Relaxed structures from a DFT study of these cases:
- bis(ethylbenzene)molybdenum adsorbed on a full inhibitor layer of (dimethylamino)trimethylsilane (bound by SiMe3(NMe2) → SiC5H14N* + ½ H2; 2.0 per nm²) on bare W(110)
- the reaction Mo(PhEt)2 → C16H19Mo* + H* (by C-H scission; Mo(PhEt)2 = bis(ethylbenzene)molybdenum) at a full inhibitor layer of (dimethylamino)trimethylsilane (bound by SiMe3(NMe2) → SiC5H14N* + ½ H2; 2.0 per nm²) on bare W(110)
- bis(ethylbenzene)molybdenum adsorbed on a full inhibitor layer of (dimethylamino)trimethylsilane (bound by SiMe3(NMe2) → SiC5H14N* + ½ H2; 2.0 per nm²), less one molecule per cell, on bare W(110)
- the reaction Mo(PhEt)2 → C16H19Mo* + H* (by C-H scission; Mo(PhEt)2 = bis(ethylbenzene)molybdenum) at a full inhibitor layer of (dimethylamino)trimethylsilane (bound by SiMe3(NMe2) → SiC5H14N* + ½ H2; 2.0 per nm²), less one molecule per cell, on bare W(110)

They can include metastable forms and reference structures, such as a clean host or a free molecule. Learned potentials proposed many of the starting structures, and made any amorphous part.

A slab (C31H62MoN3Si3W84), relaxed in r2SCAN+rVV10 with the first 42 atoms held:
184
Lattice="12.9382 0 0 -5.9863 11.47 0 0 0 32.5" pbc="T T F"
W 3.862 0.273 6
W 11.586 0.819 6
W 6.373 1.365 6
W 1.159 1.912 6
W 8.883 2.458 6
W 3.669 3.004 6
W -1.545 3.55 6
W 6.179 4.096 6
W 0.965 4.643 6
W 8.69 5.189 6
W 3.476 5.735 6
W -1.738 6.281 6
W 5.986 6.827 6
W 0.772 7.374 6
W 8.497 7.92 6
W 3.283 8.466 6
W -1.931 9.012 6
W 5.793 9.558 6
W 0.579 10.104 6
W -4.635 10.651 6
W 3.09 11.197 6
W 0 0 8.235
W 7.724 0.546 8.235
W 2.51 1.092 8.235
W 10.235 1.639 8.235
W 5.021 2.185 8.235
W -0.193 2.731 8.235
W 7.531 3.277 8.235
W 2.317 3.823 8.235
W 10.042 4.37 8.235
W 4.828 4.916 8.235
W -0.386 5.462 8.235
W 7.338 6.008 8.235
W 2.124 6.554 8.235
W -3.09 7.101 8.235
W 4.635 7.647 8.235
W -0.579 8.193 8.235
W 7.145 8.739 8.235
W 1.931 9.285 8.235
W -3.283 9.832 8.235
W 4.441 10.378 8.235
W -0.772 10.924 8.235
W 5.805 9.547 10.442
W 3.869 0.269 10.473
W 11.587 0.824 10.469
W 6.368 1.378 10.463
W 1.167 1.918 10.478
W 8.883 2.459 10.486
W 3.667 2.986 10.473
W -1.543 3.551 10.463
W 6.183 4.113 10.474
W 0.957 4.638 10.474
W 8.684 5.183 10.489
W 3.472 5.724 10.464
W -1.744 6.265 10.482
W 5.98 6.829 10.469
W 0.776 7.387 10.479
W 8.489 7.905 10.475
W 3.281 8.471 10.478
W -1.932 9.015 10.467
W 0.584 10.11 10.487
W -4.623 10.669 10.475
W 3.073 11.186 10.472
W 0.028 0.028 12.609
W 10.277 1.652 12.612
W 5.063 2.174 12.604
W 2.288 3.863 12.643
W 4.786 4.918 12.608
W -0.411 5.477 12.63
W 2.12 6.573 12.619
W -3.115 7.086 12.627
W 4.597 7.668 12.601
W -0.591 8.189 12.625
W 7.134 8.767 12.601
W -3.273 9.813 12.616
W 4.439 10.356 12.61
W -0.739 10.912 12.616
W 7.767 0.508 12.668
W -0.181 2.711 12.685
W 7.555 3.257 12.661
W 9.991 4.381 12.727
W 7.303 6.055 12.74
W 2.524 1.078 12.751
W 1.892 9.23 12.817
C 9.414 0.273 14.298
H 4.226 10.9 14.495
C 0.776 3.508 14.565
C 8.939 3.774 14.65
H 1.82 3.982 14.649
H 7.903 3.286 14.706
H 9.975 1.131 14.756
N 2.553 1.218 15.132
H 4.617 1.671 15.088
H 0.191 4.297 15.071
H 5.069 5.76 15.126
N 7.163 6.057 15.134
H 12.454 0.021 15.186
H 9.535 3.027 15.189
H -2.761 7.245 15.207
N 1.971 9.33 15.199
H 6.143 7.897 15.317
H 7.908 8.038 15.332
H 3.584 3.064 15.407
H 6.015 4.278 15.366
H 2.767 7.388 15.423
H 3.979 8.675 15.43
H -0.14 9.526 15.4
H -4.121 10.693 15.368
H 0.476 7.879 15.514
H -2.366 10.892 15.452
H 5.914 0.257 15.569
C 3.714 2.003 15.616
C 5.961 5.338 15.618
Si 1.022 2.03 15.686
Si 8.668 5.246 15.743
C 7.068 7.431 15.676
Si 2.326 11.06 15.657
C -3.323 11.339 15.739
C 2.98 8.403 15.775
C 0.674 8.919 15.794
C -0.32 0.765 15.975
C -2.924 6.515 16.01
H 11.675 1.304 16.108
H 6.948 1.575 16.084
C 6.778 0.498 16.182
H -1.969 6 16.153
H 3.871 1.85 16.692
H 5.843 5.456 16.703
H 7.048 7.412 16.775
H -3.376 11.398 16.836
H -0.115 0.231 16.909
H -3.154 7.072 16.927
H 2.945 8.421 16.872
H 0.707 9.002 16.889
H 4.37 10.642 17.077
H 6.563 0.268 17.23
C 3.371 11.054 17.22
C 1.357 2.638 17.444
H 0.317 6.659 17.424
H 9.475 0.624 17.545
H 2.006 3.514 17.492
H 7.609 3.802 17.529
C 8.323 4.628 17.495
H -1.758 8.775 17.712
H 0.4 2.906 17.902
H 9.264 4.266 17.923
H 5.874 9.228 17.863
H 2.884 10.516 18.038
H 1.796 1.853 18.069
H 8.305 8.757 18.118
H 7.956 5.42 18.158
H -1.589 11.223 18.172
H 0.262 5.114 18.27
H -4.938 10.47 18.328
C 0.324 6.193 18.41
C -1.272 9.123 18.619
H -1.783 6.481 18.763
C 7.827 9.489 18.778
H 1.286 6.418 18.878
C 6.326 9.21 18.857
C -1.176 10.512 18.879
C -0.837 6.698 19.267
H 6.136 8.227 19.295
C -0.752 8.172 19.543
H 5.819 9.955 19.473
H 8.693 7.285 20.144
C -4.443 9.445 20.121
C -0.565 10.974 20.07
H -0.856 6.161 20.22
H 5.472 0.567 20.277
H 1.511 0.121 20.423
Mo -2.229 9.512 20.632
C -4.075 8.2 20.701
C -0.12 8.652 20.721
C -4.2 10.635 20.857
C -0.034 10.04 20.992
H 0.268 7.938 21.44
H 0.428 10.384 21.91
C -3.462 8.147 21.976
C -3.577 10.589 22.128
H -3.172 7.191 22.397
H 2.608 0.037 22.667
C -3.204 9.343 22.689
H -2.717 9.305 23.656

A slab (C31H62MoN3Si3W84), relaxed in r2SCAN+rVV10 with the first 42 atoms held:
184
Lattice="12.9382 0 0 -5.9863 11.47 0 0 0 32.5" pbc="T T F"
W 3.862 0.273 6
W 11.586 0.819 6
W 6.373 1.365 6
W 1.159 1.912 6
W 8.883 2.458 6
W 3.669 3.004 6
W -1.545 3.55 6
W 6.179 4.096 6
W 0.965 4.643 6
W 8.69 5.189 6
W 3.476 5.735 6
W -1.738 6.281 6
W 5.986 6.827 6
W 0.772 7.374 6
W 8.497 7.92 6
W 3.283 8.466 6
W -1.931 9.012 6
W 5.793 9.558 6
W 0.579 10.104 6
W -4.635 10.651 6
W 3.09 11.197 6
W 0 0 8.235
W 7.724 0.546 8.235
W 2.51 1.092 8.235
W 10.235 1.639 8.235
W 5.021 2.185 8.235
W -0.193 2.731 8.235
W 7.531 3.277 8.235
W 2.317 3.823 8.235
W 10.042 4.37 8.235
W 4.828 4.916 8.235
W -0.386 5.462 8.235
W 7.338 6.008 8.235
W 2.124 6.554 8.235
W -3.09 7.101 8.235
W 4.635 7.647 8.235
W -0.579 8.193 8.235
W 7.145 8.739 8.235
W 1.931 9.285 8.235
W -3.283 9.832 8.235
W 4.441 10.378 8.235
W -0.772 10.924 8.235
W 5.806 9.547 10.444
W 3.866 0.268 10.476
W 11.584 0.823 10.467
W 6.367 1.377 10.465
W 1.168 1.917 10.477
W 8.882 2.458 10.485
W 3.67 2.984 10.467
W -1.541 3.553 10.467
W 6.184 4.114 10.471
W 0.956 4.641 10.471
W 8.684 5.183 10.489
W 3.474 5.727 10.46
W -1.744 6.266 10.482
W 5.983 6.831 10.469
W 0.774 7.386 10.481
W 8.491 7.907 10.477
W 3.282 8.472 10.477
W -1.932 9.016 10.469
W 0.582 10.11 10.488
W -4.622 10.669 10.478
W 3.071 11.185 10.472
W 0.027 0.03 12.609
W 10.269 1.648 12.612
W 5.056 2.175 12.601
W 2.299 3.868 12.618
W 4.79 4.924 12.604
W 2.131 6.585 12.617
W -3.106 7.083 12.624
W 4.601 7.671 12.602
W -0.586 8.182 12.626
W 7.135 8.771 12.606
W -3.273 9.822 12.619
W 4.441 10.358 12.615
W -0.747 10.915 12.625
W 7.764 0.506 12.669
W -0.191 2.707 12.669
W 7.548 3.257 12.658
W 9.985 4.375 12.726
W -0.399 5.46 12.651
W 7.305 6.06 12.738
W 2.505 1.092 12.772
W 1.892 9.233 12.815
C 9.406 0.272 14.309
C 0.733 3.67 14.473
H 4.224 10.903 14.501
C 8.911 3.759 14.638
H 1.798 4.117 14.566
H 7.869 3.285 14.697
H 9.965 1.127 14.773
H 0.176 4.498 14.965
H 4.571 1.702 15.126
H 5.087 5.847 15.147
N 7.187 6.09 15.143
N 2.485 1.359 15.159
H 9.498 3.005 15.179
H -2.805 7.252 15.168
N 1.97 9.317 15.201
H 12.351 0.281 15.339
H 6.218 7.957 15.321
H 7.985 8.052 15.325
H 3.608 3.161 15.36
H 5.995 4.342 15.38
H 2.766 7.375 15.425
H 3.981 8.66 15.385
H -0.14 9.508 15.427
H 5.915 0.265 15.52
H 0.477 7.86 15.474
H -4.283 10.881 15.498
H -2.521 10.992 15.507
C 3.681 2.106 15.624
C 5.969 5.403 15.635
Si 0.979 2.254 15.687
Si 8.678 5.239 15.727
C 7.132 7.47 15.679
Si 2.318 11.046 15.662
C 2.545 0.028 15.815
H -1.907 5.905 15.818
C 2.991 8.394 15.759
C 0.677 8.887 15.795
C -2.851 6.448 15.917
C -0.391 1.051 16.091
H 6.935 1.548 16.137
C 6.755 0.47 16.18
H 11.625 1.629 16.213
H 3.813 1.999 16.709
H 5.863 5.52 16.721
H 7.12 7.463 16.78
H 2.544 0.134 16.909
H -2.876 6.923 16.902
H 2.987 8.427 16.856
H 0.714 8.92 16.894
H -0.175 0.567 17.049
H -0.013 6.455 17.092
H 4.369 10.612 17.071
H 6.487 0.204 17.208
C 3.371 11.028 17.225
H 2.07 3.857 17.309
C 1.358 3.03 17.362
H 7.515 3.876 17.499
C 8.329 4.604 17.474
H 9.48 0.592 17.563
H -3.597 8.88 17.552
H 0.43 3.436 17.776
H 9.223 4.091 17.843
H -1.443 9.868 17.766
H 2.89 10.477 18.039
H 1.737 2.299 18.083
H -1.964 5.388 18.224
H 8.097 5.401 18.187
C 0.005 6.293 18.163
H 7.157 9.741 18.346
H 1.977 7.154 18.437
C -3.829 8.822 18.619
C -1.101 5.687 18.805
H 8.711 7.818 18.802
C -1.427 9.624 18.824
H -4.512 10.876 18.823
C 1.131 6.682 18.922
C -4.894 9.863 18.971
H 0.592 10.373 19.141
C -2.566 9.016 19.41
C -0.272 9.906 19.599
H 10.917 2.912 19.672
Mo -0.711 7.69 19.835
H 7.74 9.776 20.016
C -1.099 5.455 20.204
C 1.141 6.477 20.324
H 9.758 5.033 20.364
C 10.857 3.21 20.722
C -2.246 4.727 20.844
C -2.523 8.677 20.789
H 1.994 6.792 20.913
C 0.032 5.858 20.957
C -0.257 9.597 20.982
H 10.017 2.683 21.177
H -1.163 2.877 21.21
H -3.384 8.2 21.246
C -1.382 8.976 21.576
H 0.623 9.812 21.577
H -2.319 5.012 21.897
H 0.039 5.705 22.031
H -1.364 8.716 22.628

A slab (C15H42N3Si3W84), relaxed in r2SCAN+rVV10 with the first 42 atoms held:
147
Lattice="12.9382 0 0 -5.9863 11.47 0 0 0 25" pbc="T T F"
W 3.862 0.273 6
W 11.586 0.819 6
W 6.373 1.365 6
W 1.159 1.912 6
W 8.883 2.458 6
W 3.669 3.004 6
W -1.545 3.55 6
W 6.179 4.096 6
W 0.965 4.643 6
W 8.69 5.189 6
W 3.476 5.735 6
W -1.738 6.281 6
W 5.986 6.827 6
W 0.772 7.374 6
W 8.497 7.92 6
W 3.283 8.466 6
W -1.931 9.012 6
W 5.793 9.558 6
W 0.579 10.104 6
W -4.635 10.651 6
W 3.09 11.197 6
W 0 0 8.235
W 7.724 0.546 8.235
W 2.51 1.092 8.235
W 10.235 1.639 8.235
W 5.021 2.185 8.235
W -0.193 2.731 8.235
W 7.531 3.277 8.235
W 2.317 3.823 8.235
W 10.042 4.37 8.235
W 4.828 4.916 8.235
W -0.386 5.462 8.235
W 7.338 6.008 8.235
W 2.124 6.554 8.235
W -3.09 7.101 8.235
W 4.635 7.647 8.235
W -0.579 8.193 8.235
W 7.145 8.739 8.235
W 1.931 9.285 8.235
W -3.283 9.832 8.235
W 4.441 10.378 8.235
W -0.772 10.924 8.235
W 5.805 9.547 10.444
W 3.865 0.269 10.477
W 11.582 0.821 10.466
W 6.366 1.377 10.467
W 1.168 1.917 10.476
W 8.882 2.459 10.488
W 3.672 2.983 10.465
W -1.54 3.555 10.468
W 6.186 4.115 10.472
W 0.956 4.643 10.468
W 8.686 5.183 10.49
W 3.475 5.728 10.459
W -1.744 6.268 10.481
W 5.985 6.831 10.469
W 0.773 7.386 10.483
W 8.49 7.907 10.477
W 3.282 8.472 10.476
W -1.932 9.017 10.469
W 0.581 10.11 10.489
W -4.623 10.669 10.479
W 3.07 11.184 10.472
W 0.024 0.029 12.609
W 10.263 1.646 12.613
W 5.055 2.175 12.599
W 2.304 3.869 12.608
W 4.793 4.926 12.604
W 2.135 6.589 12.614
W -3.103 7.083 12.62
W 4.603 7.67 12.603
W -0.588 8.181 12.626
W 7.135 8.771 12.607
W -3.275 9.825 12.619
W 4.44 10.357 12.616
W -0.752 10.918 12.629
W 7.76 0.504 12.67
W -0.198 2.706 12.657
W 7.551 3.259 12.663
W 9.986 4.377 12.733
W -0.397 5.455 12.661
W 7.31 6.06 12.743
W 2.497 1.098 12.778
W 1.891 9.231 12.817
C 9.394 0.264 14.311
C 0.706 3.738 14.421
H 1.782 4.165 14.53
H 4.215 10.897 14.504
C 8.931 3.768 14.649
H 7.888 3.293 14.705
H 9.947 1.117 14.781
H 0.157 4.579 14.907
H 5.102 5.856 15.147
N 7.202 6.091 15.147
N 2.436 1.405 15.17
H 4.529 1.68 15.187
H 9.517 3.01 15.187
H -2.682 7.183 15.242
N 1.967 9.293 15.209
H 3.609 3.175 15.347
H 6.242 7.965 15.306
H 8.01 8.048 15.322
H 12.291 0.37 15.369
H 6.004 4.348 15.385
H 2.804 7.367 15.405
H 3.991 8.675 15.415
H -0.151 9.428 15.408
H 5.891 0.218 15.503
H 0.515 7.8 15.537
H -4.37 10.94 15.495
C 3.641 2.128 15.647
C 5.981 5.41 15.638
H -2.609 11.03 15.576
Si 0.935 2.332 15.654
C 7.15 7.475 15.674
Si 2.302 11.028 15.661
C 2.452 0.079 15.842
Si 8.684 5.235 15.757
C 3 8.381 15.766
C 0.68 8.847 15.807
C -2.861 6.45 16.037
C -0.449 1.159 16.1
H 6.89 1.512 16.132
H -1.927 5.889 16.145
C 6.725 0.431 16.169
H 11.573 1.749 16.2
H 3.738 2.052 16.738
H 5.873 5.529 16.724
H 7.13 7.478 16.774
H 2.408 0.194 16.935
H 2.976 8.388 16.863
H 0.708 8.936 16.903
H -3.041 6.997 16.968
H -0.24 0.703 17.073
H 4.348 10.612 17.079
H 6.457 0.155 17.195
H 2.05 3.98 17.205
C 3.351 11.032 17.224
C 1.307 3.185 17.296
H 9.462 0.602 17.543
H 7.566 3.788 17.496
C 8.308 4.59 17.49
H 0.378 3.646 17.65
H 9.232 4.182 17.912
H 2.867 10.499 18.047
H 1.638 2.492 18.074
H 7.967 5.373 18.173

A slab (C31H62MoN3Si3W84), relaxed in r2SCAN+rVV10 with the first 42 atoms held:
184
Lattice="12.9382 0 0 -5.9863 11.47 0 0 0 32.5" pbc="T T F"
W 3.862 0.273 6
W 11.586 0.819 6
W 6.373 1.365 6
W 1.159 1.912 6
W 8.883 2.458 6
W 3.669 3.004 6
W -1.545 3.55 6
W 6.179 4.096 6
W 0.965 4.643 6
W 8.69 5.189 6
W 3.476 5.735 6
W -1.738 6.281 6
W 5.986 6.827 6
W 0.772 7.374 6
W 8.497 7.92 6
W 3.283 8.466 6
W -1.931 9.012 6
W 5.793 9.558 6
W 0.579 10.104 6
W -4.635 10.651 6
W 3.09 11.197 6
W 0 0 8.235
W 7.724 0.546 8.235
W 2.51 1.092 8.235
W 10.235 1.639 8.235
W 5.021 2.185 8.235
W -0.193 2.731 8.235
W 7.531 3.277 8.235
W 2.317 3.823 8.235
W 10.042 4.37 8.235
W 4.828 4.916 8.235
W -0.386 5.462 8.235
W 7.338 6.008 8.235
W 2.124 6.554 8.235
W -3.09 7.101 8.235
W 4.635 7.647 8.235
W -0.579 8.193 8.235
W 7.145 8.739 8.235
W 1.931 9.285 8.235
W -3.283 9.832 8.235
W 4.441 10.378 8.235
W -0.772 10.924 8.235
W 8.87 2.478 10.432
W -4.607 10.658 10.433
W 3.878 0.262 10.495
W 11.593 0.82 10.48
W 6.364 1.343 10.496
W 1.156 1.908 10.491
W 3.669 2.978 10.477
W -1.536 3.553 10.483
W 6.163 4.107 10.473
W 0.952 4.623 10.483
W 8.683 5.186 10.468
W 3.463 5.722 10.458
W -1.754 6.268 10.458
W 5.982 6.83 10.454
W 0.771 7.379 10.493
W 8.502 7.917 10.475
W 3.29 8.487 10.476
W -1.904 9.024 10.487
W 5.815 9.568 10.456
W 0.586 10.103 10.483
W 3.083 11.194 10.482
W 7.78 0.544 12.621
W 10.224 1.626 12.586
W 7.553 3.245 12.604
W 4.778 4.925 12.594
W 2.137 6.565 12.593
W -3.1 7.037 12.602
W 4.624 7.673 12.564
W -0.594 8.155 12.612
W 7.111 8.733 12.591
W 2.521 1.086 12.723
W 5.043 2.207 12.696
W 2.272 3.839 12.657
W 9.979 4.361 12.709
W -0.407 5.417 12.664
W 7.285 6.038 12.684
W -3.316 9.776 12.717
W -5.924 11.446 12.659
W -0.188 2.726 12.756
W 2.004 9.261 12.77
W 4.49 10.416 12.77
W -0.776 10.94 12.858
H 0.999 10.626 13.67
C 11.53 0.607 14.079
H 11.216 1.783 14.226
H 5.197 2.962 14.52
C 0.547 3.993 14.478
H 0.237 5.131 14.509
H 7.702 3.432 14.631
C 8.785 3.796 14.609
H 1.698 4.114 14.622
C -1.845 9.843 14.644
C -3.954 11.235 14.713
C 4.244 0.922 14.788
C 2.778 0.995 14.913
H 5.063 5.694 14.94
H 2.259 6.677 14.877
H -3.072 7.377 14.861
H 3.902 7.434 14.859
H -1.375 8.891 14.918
C -3.303 9.925 14.921
N 7.133 6.152 15.024
H 7.788 8.154 14.953
N 2.294 8.8 15.045
C -1.03 11.088 14.976
H 11.674 0.405 15.144
H 9.267 2.975 15.139
Si 3.543 10.158 15.105
H -4.987 11.249 15.06
H 7.852 0.634 15.216
H 6.057 7.949 15.215
C 5.033 2.105 15.287
H -1.988 6.079 15.33
C 2.893 7.5 15.282
H 2.32 1.812 15.454
H 6.114 4.375 15.495
C 5.954 5.444 15.545
C 7.038 7.551 15.473
H -3.809 9.17 15.5
H 6.029 1.753 15.55
Si 8.619 5.332 15.64
C -2.925 6.564 15.598
H 0.424 8.089 15.636
H 0.622 9.849 15.794
C 8.593 0.148 15.866
C 1.121 8.89 15.906
H 3.59 3.519 16.105
H 9.317 0.914 16.158
H 11.061 2.328 16.271
Si 0.121 3.851 16.341
H 10.611 4.023 16.309
C 4.374 2.841 16.449
H 2.984 7.29 16.361
H 5.718 10.064 16.394
H -0.32 6.277 16.547
H 0.078 1.146 16.559
H 5.748 5.723 16.587
H -2.798 7.071 16.556
H 7.183 7.647 16.56
C 4.692 9.735 16.584
C -1.618 3.299 16.689
H 4.745 8.67 16.817
Mo -1.934 10.723 16.819
H 2.08 11.31 16.773
H 5.106 3.408 17.024
H 1.331 5.937 17.032
H 1.412 8.749 16.957
H 3.921 2.105 17.116
C 0.307 5.563 17.08
N 1.146 2.806 17.265
H 1.538 0.741 17.441
C 0.695 1.433 17.413
C 8.278 4.968 17.459
H 4.339 10.25 17.484
H 7.579 4.139 17.591
H 6.88 1.628 17.682
H 11.199 3.242 17.776
H -0.664 8.206 17.797
H -3.173 8.216 17.922
H 9.198 4.703 17.982
H 7.861 5.844 17.968
H -0.001 5.562 18.129
C -1.188 9.101 18.104
C -2.612 9.102 18.183
H 0.092 1.292 18.325
H 2.168 4.321 18.306
H 0.601 10.314 18.3
C -0.474 10.292 18.424
C 1.813 3.303 18.453
H -4.392 10.265 18.632
C -3.309 10.257 18.615
H 2.687 2.696 18.694
C 4.828 0.009 18.817
C 6.918 1.507 18.766
C -2.583 11.435 18.891
H 7.618 0.698 18.982
H 2.874 0.854 19.202
H 4.896 2.101 19.185
H 7.335 2.417 19.201
C 5.538 1.229 19.341
H 1.152 3.295 19.336
H 5.624 1.119 20.43

A slab (C31H62MoN3Si3W84, net moment 0.9 μB), relaxed in r2SCAN+rVV10 with the first 42 atoms held:
184
Lattice="12.9382 0 0 -5.9863 11.47 0 0 0 32.5" pbc="T T F"
W 3.862 0.273 6
W 11.586 0.819 6
W 6.373 1.365 6
W 1.159 1.912 6
W 8.883 2.458 6
W 3.669 3.004 6
W -1.545 3.55 6
W 6.179 4.096 6
W 0.965 4.643 6
W 8.69 5.189 6
W 3.476 5.735 6
W -1.738 6.281 6
W 5.986 6.827 6
W 0.772 7.374 6
W 8.497 7.92 6
W 3.283 8.466 6
W -1.931 9.012 6
W 5.793 9.558 6
W 0.579 10.104 6
W -4.635 10.651 6
W 3.09 11.197 6
W 0 0 8.235
W 7.724 0.546 8.235
W 2.51 1.092 8.235
W 10.235 1.639 8.235
W 5.021 2.185 8.235
W -0.193 2.731 8.235
W 7.531 3.277 8.235
W 2.317 3.823 8.235
W 10.042 4.37 8.235
W 4.828 4.916 8.235
W -0.386 5.462 8.235
W 7.338 6.008 8.235
W 2.124 6.554 8.235
W -3.09 7.101 8.235
W 4.635 7.647 8.235
W -0.579 8.193 8.235
W 7.145 8.739 8.235
W 1.931 9.285 8.235
W -3.283 9.832 8.235
W 4.441 10.378 8.235
W -0.772 10.924 8.235
W 8.869 2.478 10.431
W -4.607 10.659 10.433
W 3.878 0.261 10.492
W 11.592 0.82 10.479
W 6.364 1.342 10.496
W 1.155 1.908 10.491
W 3.669 2.978 10.477
W -1.537 3.553 10.483
W 6.163 4.106 10.474
W 0.952 4.622 10.483
W 8.683 5.186 10.468
W 3.464 5.722 10.458
W -1.754 6.267 10.458
W 5.983 6.83 10.454
W 0.772 7.379 10.494
W 8.503 7.918 10.477
W 3.29 8.486 10.477
W -1.903 9.022 10.484
W 5.815 9.568 10.457
W 0.586 10.102 10.484
W 3.083 11.193 10.482
W 7.781 0.543 12.617
W 10.223 1.627 12.586
W 7.552 3.243 12.606
W 4.776 4.925 12.596
W 2.138 6.564 12.595
W -3.101 7.038 12.604
W 4.625 7.672 12.565
W -0.589 8.152 12.608
W 7.112 8.729 12.592
W 2.521 1.084 12.719
W 5.036 2.206 12.694
W 2.27 3.839 12.656
W 9.977 4.36 12.709
W -0.407 5.415 12.665
W 7.284 6.035 12.684
W -3.311 9.782 12.723
W -5.923 11.443 12.662
W -0.19 2.725 12.756
W 2.007 9.258 12.776
W 4.49 10.417 12.77
W -0.773 10.928 12.854
H 1.001 10.623 13.665
C 11.53 0.614 14.078
H 11.222 1.792 14.221
H 5.147 2.97 14.526
C 0.546 3.989 14.481
H 0.235 5.127 14.512
H 7.702 3.442 14.633
C 8.786 3.801 14.61
H 1.697 4.111 14.622
C -1.87 9.878 14.676
C -3.984 11.254 14.689
C 4.215 0.927 14.814
H -3.084 7.394 14.848
C 2.751 1.01 14.911
H 5.06 5.695 14.947
H 2.245 6.684 14.893
H 3.889 7.432 14.879
H -1.406 8.923 14.948
C -3.335 9.941 14.907
N 7.129 6.152 15.023
H 7.786 8.155 14.953
N 2.287 8.806 15.049
C -1.046 11.108 14.967
H -5.02 11.268 15.029
H 11.669 0.413 15.144
H 9.267 2.981 15.142
Si 3.539 10.163 15.106
H 7.833 0.624 15.223
H 6.052 7.95 15.208
C 5.008 2.114 15.295
H -1.99 6.109 15.339
C 2.88 7.506 15.299
H 2.291 1.83 15.444
H 6.009 1.765 15.545
H 6.112 4.374 15.495
C 5.953 5.443 15.548
C 7.032 7.552 15.469
H -3.825 9.209 15.532
Si 8.62 5.341 15.637
C -2.934 6.586 15.591
H 0.412 8.106 15.637
H 0.613 9.869 15.773
C 8.588 0.152 15.866
C 1.108 8.91 15.902
H 9.309 0.926 16.143
H 3.569 3.518 16.141
H 11.061 2.322 16.272
Si 0.12 3.848 16.345
H 10.611 4.016 16.307
H 2.964 7.303 16.38
H 5.72 10.063 16.384
C 4.363 2.844 16.47
H -0.326 6.276 16.546
H -2.824 7.105 16.546
H 0.082 1.139 16.583
H 5.751 5.72 16.591
H 7.172 7.65 16.557
C 4.693 9.742 16.582
C -1.619 3.293 16.69
H 4.739 8.678 16.82
H 2.091 11.315 16.783
Mo -1.919 10.737 16.884
H 5.101 3.414 17.035
H 1.323 5.937 17.039
H 1.394 8.781 16.955
H 3.924 2.104 17.142
C 0.299 5.562 17.082
N 1.143 2.809 17.278
H 1.558 0.747 17.449
C 0.707 1.432 17.429
C 8.286 4.978 17.458
H 4.348 10.264 17.481
H 7.588 4.15 17.593
H 6.888 1.637 17.698
H 11.195 3.237 17.776
H -0.648 8.219 17.826
H 9.209 4.713 17.978
H 7.872 5.855 17.968
H -3.158 8.221 17.973
H -0.014 5.562 18.13
C -1.17 9.111 18.145
C -2.597 9.108 18.23
H 0.117 1.284 18.348
H 2.161 4.33 18.315
H 0.622 10.323 18.343
C 1.81 3.311 18.465
C -0.452 10.3 18.472
H 2.688 2.707 18.704
H -4.37 10.273 18.693
C -3.288 10.264 18.671
C 6.938 1.521 18.783
C 4.853 0.02 18.862
C -2.56 11.444 18.945
H 7.642 0.714 18.994
H 2.897 0.865 19.248
H 4.919 2.113 19.22
H 7.359 2.433 19.209
H 1.152 3.3 19.349
C 5.565 1.244 19.374
H 5.662 1.139 20.463
